Relaxed structures from a DFT study of Mg on Rh's site in Rh (Fm-3m)

They can include metastable forms and reference structures, such as a clean host or a free molecule. Learned potentials proposed many of the starting structures, and made any amorphous part.

A periodic cell (MgRh215), relaxed in r2SCAN:
216
Lattice="0 11.4064 11.4064 11.4064 0 11.4064 11.4064 11.4064 0" pbc="T T T"
Mg 0 0 0
Rh 1.912 1.912 0
Rh 3.815 3.815 0
Rh 5.703 5.703 0
Rh 7.591 7.591 0
Rh 9.494 9.494 0
Rh 1.912 0 1.912
Rh 0 1.912 1.912
Rh 3.802 1.902 1.902
Rh 1.902 3.802 1.902
Rh 5.705 3.802 1.903
Rh 3.802 5.705 1.903
Rh 7.604 5.701 1.903
Rh 5.701 7.604 1.903
Rh 9.504 7.605 1.902
Rh 7.605 9.504 1.902
Rh 11.406 9.494 1.912
Rh 9.494 11.406 1.912
Rh 3.815 0 3.815
Rh 1.902 1.902 3.802
Rh 5.705 1.903 3.802
Rh 0 3.815 3.815
Rh 3.801 3.801 3.801
Rh 7.604 3.802 3.802
Rh 1.903 5.705 3.802
Rh 5.703 5.703 3.803
Rh 9.503 5.701 3.802
Rh 3.802 7.604 3.802
Rh 7.606 7.606 3.801
Rh 11.406 7.591 3.815
Rh 5.701 9.503 3.802
Rh 9.504 9.504 3.802
Rh 7.591 11.406 3.815
Rh 11.406 11.406 3.786
Rh 5.703 0 5.703
Rh 3.802 1.903 5.705
Rh 7.604 1.903 5.701
Rh 1.903 3.802 5.705
Rh 5.703 3.803 5.703
Rh 9.503 3.802 5.701
Rh 0 5.703 5.703
Rh 3.803 5.703 5.703
Rh 7.603 5.703 5.703
Rh 11.406 5.703 5.703
Rh 1.903 7.604 5.701
Rh 5.703 7.603 5.703
Rh 9.503 7.604 5.705
Rh 13.309 7.604 5.705
Rh 3.802 9.503 5.701
Rh 7.604 9.503 5.705
Rh 11.406 9.506 5.701
Rh 15.209 9.503 5.705
Rh 5.703 11.406 5.703
Rh 9.506 11.406 5.701
Rh 13.307 11.406 5.701
Rh 7.604 13.309 5.705
Rh 11.406 13.307 5.701
Rh 9.503 15.209 5.705
Rh 7.591 0 7.591
Rh 5.701 1.903 7.604
Rh 9.504 1.902 7.605
Rh 3.802 3.802 7.604
Rh 7.606 3.801 7.606
Rh 11.406 3.815 7.591
Rh 1.903 5.701 7.604
Rh 5.703 5.703 7.603
Rh 9.503 5.705 7.604
Rh 13.309 5.705 7.604
Rh 0 7.591 7.591
Rh 3.801 7.606 7.606
Rh 7.604 7.604 7.604
Rh 11.406 7.606 7.606
Rh 15.209 7.604 7.604
Rh 1.902 9.504 7.605
Rh 5.705 9.503 7.604
Rh 9.506 9.506 7.604
Rh 13.307 9.506 7.604
Rh 17.108 9.503 7.604
Rh 3.815 11.406 7.591
Rh 7.606 11.406 7.606
Rh 11.406 11.406 7.604
Rh 15.207 11.406 7.606
Rh 5.705 13.309 7.604
Rh 9.506 13.307 7.604
Rh 13.307 13.307 7.604
Rh 7.604 15.209 7.604
Rh 11.406 15.207 7.606
Rh 9.503 17.108 7.604
Rh 9.494 0 9.494
Rh 7.605 1.902 9.504
Rh 11.406 1.912 9.494
Rh 5.701 3.802 9.503
Rh 9.504 3.802 9.504
Rh 3.802 5.701 9.503
Rh 7.604 5.705 9.503
Rh 11.406 5.701 9.506
Rh 15.209 5.705 9.503
Rh 1.902 7.605 9.504
Rh 5.705 7.604 9.503
Rh 9.506 7.604 9.506
Rh 13.307 7.604 9.506
Rh 17.108 7.604 9.503
Rh 0 9.494 9.494
Rh 3.802 9.504 9.504
Rh 7.604 9.506 9.506
Rh 11.406 9.505 9.505
Rh 15.209 9.506 9.506
Rh 1.912 11.406 9.494
Rh 5.701 11.406 9.506
Rh 9.505 11.406 9.505
Rh 13.307 11.406 9.505
Rh 17.112 11.406 9.506
Rh 7.604 13.307 9.506
Rh 11.406 13.307 9.505
Rh 15.209 13.307 9.506
Rh 5.705 15.209 9.503
Rh 9.506 15.209 9.506
Rh 13.307 15.209 9.506
Rh 7.604 17.108 9.503
Rh 11.406 17.112 9.506
Rh 9.494 1.912 11.406
Rh 7.591 3.815 11.406
Rh 11.406 3.786 11.406
Rh 5.703 5.703 11.406
Rh 9.506 5.701 11.406
Rh 13.307 5.701 11.406
Rh 3.815 7.591 11.406
Rh 7.606 7.606 11.406
Rh 11.406 7.604 11.406
Rh 15.207 7.606 11.406
Rh 1.912 9.494 11.406
Rh 5.701 9.506 11.406
Rh 9.505 9.505 11.406
Rh 13.307 9.505 11.406
Rh 17.112 9.506 11.406
Rh 3.786 11.406 11.406
Rh 7.604 11.406 11.406
Rh 11.406 11.406 11.406
Rh 15.208 11.406 11.406
Rh 19.027 11.406 11.406
Rh 5.701 13.307 11.406
Rh 9.505 13.307 11.406
Rh 13.307 13.307 11.406
Rh 17.112 13.307 11.406
Rh 7.606 15.207 11.406
Rh 11.406 15.208 11.406
Rh 15.207 15.207 11.406
Rh 9.506 17.112 11.406
Rh 13.307 17.112 11.406
Rh 11.406 19.027 11.406
Rh 7.604 5.705 13.309
Rh 11.406 5.701 13.307
Rh 5.705 7.604 13.309
Rh 9.506 7.604 13.307
Rh 13.307 7.604 13.307
Rh 7.604 9.506 13.307
Rh 11.406 9.505 13.307
Rh 15.209 9.506 13.307
Rh 5.701 11.406 13.307
Rh 9.505 11.406 13.307
Rh 13.307 11.406 13.307
Rh 17.112 11.406 13.307
Rh 7.604 13.307 13.307
Rh 11.406 13.307 13.307
Rh 15.209 13.307 13.307
Rh 19.011 13.309 13.309
Rh 9.506 15.209 13.307
Rh 13.307 15.209 13.307
Rh 17.108 15.209 13.309
Rh 20.911 15.208 13.309
Rh 11.406 17.112 13.307
Rh 15.209 17.108 13.309
Rh 13.309 19.011 13.309
Rh 15.208 20.911 13.309
Rh 9.503 5.705 15.209
Rh 7.604 7.604 15.209
Rh 11.406 7.606 15.207
Rh 5.705 9.503 15.209
Rh 9.506 9.506 15.209
Rh 13.307 9.506 15.209
Rh 7.606 11.406 15.207
Rh 11.406 11.406 15.208
Rh 15.207 11.406 15.207
Rh 9.506 13.307 15.209
Rh 13.307 13.307 15.209
Rh 17.108 13.309 15.209
Rh 20.911 13.309 15.208
Rh 11.406 15.207 15.207
Rh 15.209 15.209 15.209
Rh 19.012 15.207 15.207
Rh 13.309 17.108 15.209
Rh 17.11 17.11 15.209
Rh 15.207 19.012 15.207
Rh 13.309 20.911 15.208
Rh 9.503 7.604 17.108
Rh 7.604 9.503 17.108
Rh 11.406 9.506 17.112
Rh 9.506 11.406 17.112
Rh 13.307 11.406 17.112
Rh 11.406 13.307 17.112
Rh 15.209 13.309 17.108
Rh 13.309 15.209 17.108
Rh 17.11 15.209 17.11
Rh 15.209 17.11 17.11
Rh 19.01 17.11 17.11
Rh 17.11 19.01 17.11
Rh 11.406 11.406 19.027
Rh 13.309 13.309 19.011
Rh 15.207 15.207 19.012
Rh 17.11 17.11 19.01
Rh 19.012 19.012 19.012
Rh 20.911 20.911 19.011
Rh 15.208 13.309 20.911
Rh 13.309 15.208 20.911
Rh 20.911 19.011 20.911
Rh 19.011 20.911 20.911
